Relaxed structures from a DFT study of these cases:
- Re (P63/mmc)
- pseudomorphic Re on W(110)

They can include metastable forms and reference structures, such as a clean host or a free molecule. Learned potentials proposed many of the starting structures, and made any amorphous part.

Whole layers (ReW8), relaxed in r2SCAN+rVV10 with the first 2 atoms held:
9
Lattice="2.738 0 0 1.8254 2.5814 0 0 0 37.6" pbc="T T F"
W 0 0 2
W 0.913 1.291 4.236
W 1.825 2.581 6.476
W 0.912 1.289 8.708
W 1.824 2.577 10.947
W 0.912 1.286 13.178
W 1.823 2.574 15.414
W 0.91 1.282 17.669
Re 1.821 2.571 19.754

Whole layers (ReW8), relaxed in PBEsol with the first 2 atoms held:
9
Lattice="2.7319 0 0 1.8212 2.5756 0 0 0 37.5154" pbc="T T F"
W 0 0 1.996
W 0.911 1.288 4.226
W 1.821 2.575 6.459
W 0.911 1.287 8.687
W 1.822 2.575 10.921
W 0.911 1.287 13.148
W 1.822 2.574 15.379
W 0.912 1.287 17.627
Re 1.822 2.575 19.71

Whole layers (ReW8), relaxed in rev-vdW-DF2 with the first 2 atoms held:
9
Lattice="2.747 0 0 1.8314 2.5899 0 0 0 37.7237" pbc="T T F"
W 0 0 2.007
W 0.916 1.295 4.249
W 0 0 6.495
W 0.916 1.295 8.735
W 1.832 2.589 10.982
W 0.916 1.294 13.22
W 1.832 2.589 15.465
W 0.917 1.294 17.726
Re 1.832 2.589 19.822

Whole layers (ReW8), relaxed in RPBE with the first 2 atoms held:
9
Lattice="2.7691 0 0 1.8461 2.6108 0 0 0 38.0271" pbc="T T F"
W 0 0 2.023
W 0.923 1.305 4.284
W 0 0 6.548
W 0.923 1.305 8.805
W 1.846 2.61 11.07
W 0.923 1.304 13.325
W 1.846 2.61 15.586
W 0.923 1.304 17.868
Re 1.846 2.61 19.972

Whole layers (Re2W8), relaxed in r2SCAN+rVV10 with the first 2 atoms held:
10
Lattice="2.738 0 0 1.8254 2.5814 0 0 0 37.6" pbc="T T F"
W 0 0 2
W 0.913 1.291 4.236
W 2.737 0.001 6.475
W 3.649 1.292 8.71
W 2.736 0.001 10.948
W 3.649 1.292 13.182
W 2.734 0.003 15.418
W 3.629 1.306 17.655
Re 2.719 0.012 19.845
Re 1.403 0.943 21.866

Whole layers (Re2W8), relaxed in PBEsol with the first 2 atoms held:
10
Lattice="2.7319 0 0 1.8212 2.5756 0 0 0 37.5154" pbc="T T F"
W 0 0 1.995
W 0.911 1.288 4.226
W 2.731 0 6.458
W 3.642 1.288 8.687
W 0 0 10.921
W 0.912 1.286 13.151
W 2.731 0 15.381
W 3.623 1.3 17.613
Re 2.711 0.012 19.799
Re 1.404 0.936 21.821

Whole layers (Re2W8), relaxed in rev-vdW-DF2 with the first 2 atoms held:
10
Lattice="2.747 0 0 1.8314 2.5899 0 0 0 37.7237" pbc="T T F"
W 0 0 2.007
W 0.916 1.295 4.249
W 2.746 0.001 6.494
W 3.661 1.296 8.736
W 2.746 0 10.982
W 0.916 1.294 13.224
W 2.745 0.001 15.467
W 3.642 1.308 17.712
Re 2.723 0.014 19.911
Re 1.411 0.942 21.945

Whole layers (Re2W8), relaxed in RPBE with the first 2 atoms held:
10
Lattice="2.7691 0 0 1.8461 2.6108 0 0 0 38.0271" pbc="T T F"
W 0 0 2.023
W 0.923 1.305 4.284
W 2.768 0.001 6.548
W 3.691 1.308 8.807
W 2.767 0.003 11.07
W 3.691 1.308 13.33
W 2.766 0.005 15.59
W 3.67 1.324 17.852
Re 2.746 0.018 20.068
Re 1.424 0.952 22.109

Whole layers (Re3W8), relaxed in r2SCAN+rVV10 with the first 2 atoms held:
11
Lattice="2.738 0 0 1.8254 2.5814 0 0 0 37.6" pbc="T T F"
W 0 0 2
W 0.913 1.291 4.236
W 1.826 2.581 6.476
W 0.914 1.289 8.71
W 1.827 2.58 10.949
W 0.916 1.288 13.182
W 1.832 2.577 15.42
W 0.927 1.281 17.651
Re 2.734 0.002 19.841
Re 3.313 1.532 21.977
Re 1.953 2.49 24.009

Whole layers (Re3W8), relaxed in r2SCAN+rVV10 with the first 2 atoms held:
11
Lattice="2.738 0 0 1.8254 2.5814 0 0 0 37.6" pbc="T T F"
W 0 0 2
W 0.913 1.291 4.236
W 2.738 0 6.475
W 3.65 1.291 8.709
W 2.737 0 10.949
W 3.649 1.291 13.182
W 2.733 0.003 15.42
W 3.638 1.299 17.651
Re 1.83 2.578 19.84
Re 1.252 1.048 21.976
Re 2.612 0.089 24.009

Whole layers (Re3W8), relaxed in PBEsol with the first 2 atoms held:
11
Lattice="2.7319 0 0 1.8212 2.5756 0 0 0 37.5154" pbc="T T F"
W 0 0 1.995
W 0.911 1.288 4.226
W 1.822 2.575 6.459
W 0.912 1.287 8.687
W 1.822 2.575 10.922
W 0.912 1.286 13.151
W 1.827 2.571 15.384
W 0.926 1.276 17.612
Re 1.83 2.567 19.795
Re 3.26 1.559 21.928
Re 1.918 2.505 23.97

Whole layers (Re3W8), relaxed in rev-vdW-DF2 with the first 2 atoms held:
11
Lattice="2.747 0 0 1.8314 2.5899 0 0 0 37.7237" pbc="T T F"
W 0 0 2.007
W 0.916 1.295 4.249
W 1.833 2.588 6.494
W 0.918 1.292 8.735
W 1.834 2.585 10.981
W 0.92 1.289 13.222
W 1.84 2.58 15.467
W 0.935 1.277 17.707
Re 1.847 2.574 19.903
Re 3.276 1.566 22.049
Re 1.927 2.517 24.104

Whole layers (Re3W8), relaxed in RPBE with the first 2 atoms held:
11
Lattice="2.7691 0 0 1.8461 2.6108 0 0 0 38.0271" pbc="T T F"
W 0 0 2.023
W 0.923 1.305 4.284
W 1.846 2.61 6.548
W 0.924 1.304 8.806
W 1.847 2.609 11.071
W 0.925 1.303 13.33
W 1.852 2.605 15.593
W 0.938 1.293 17.85
Re 1.853 2.604 20.063
Re 3.305 1.579 22.223
Re 1.945 2.538 24.284

Whole layers (ReW8), relaxed in r2SCAN+rVV10 with the first 2 atoms held:
9
Lattice="2.738 0 0 1.8254 2.5814 0 0 0 37.6" pbc="T T F"
W 0 0 2
W 0.913 1.291 4.236
W 0.001 0.001 6.476
W 0.915 1.292 8.711
W 0.003 0.002 10.949
W 0.916 1.293 13.18
W 0.004 0.002 15.417
Re 0.918 1.292 17.629
W 0.005 0.002 19.722

Whole layers (ReW8), relaxed in PBEsol with the first 2 atoms held:
9
Lattice="2.7319 0 0 1.8212 2.5756 0 0 0 37.5154" pbc="T T F"
W 0 0 1.996
W 0.911 1.288 4.226
W 2.731 0.001 6.458
W 3.641 1.289 8.687
W 2.73 0.002 10.92
W 3.641 1.291 13.146
W 2.73 0.004 15.377
Re 3.64 1.292 17.581
W 2.729 0.004 19.671

Whole layers (ReW8), relaxed in rev-vdW-DF2 with the first 2 atoms held:
9
Lattice="2.747 0 0 1.8314 2.5899 0 0 0 37.7237" pbc="T T F"
W 0 0 2.007
W 0.916 1.295 4.249
W 2.747 0.001 6.494
W 3.662 1.296 8.735
W 2.746 0.002 10.981
W 3.661 1.297 13.219
W 2.746 0.002 15.462
Re 3.661 1.298 17.68
W 2.745 0.003 19.783

Whole layers (ReW8), relaxed in RPBE with the first 2 atoms held:
9
Lattice="2.7691 0 0 1.8461 2.6108 0 0 0 38.0271" pbc="T T F"
W 0 0 2.023
W 0.923 1.305 4.284
W 2.768 0.001 6.548
W 3.691 1.307 8.806
W 2.767 0.003 11.069
W 3.69 1.309 13.325
W 2.766 0.004 15.586
Re 3.689 1.31 17.825
W 2.765 0.005 19.935
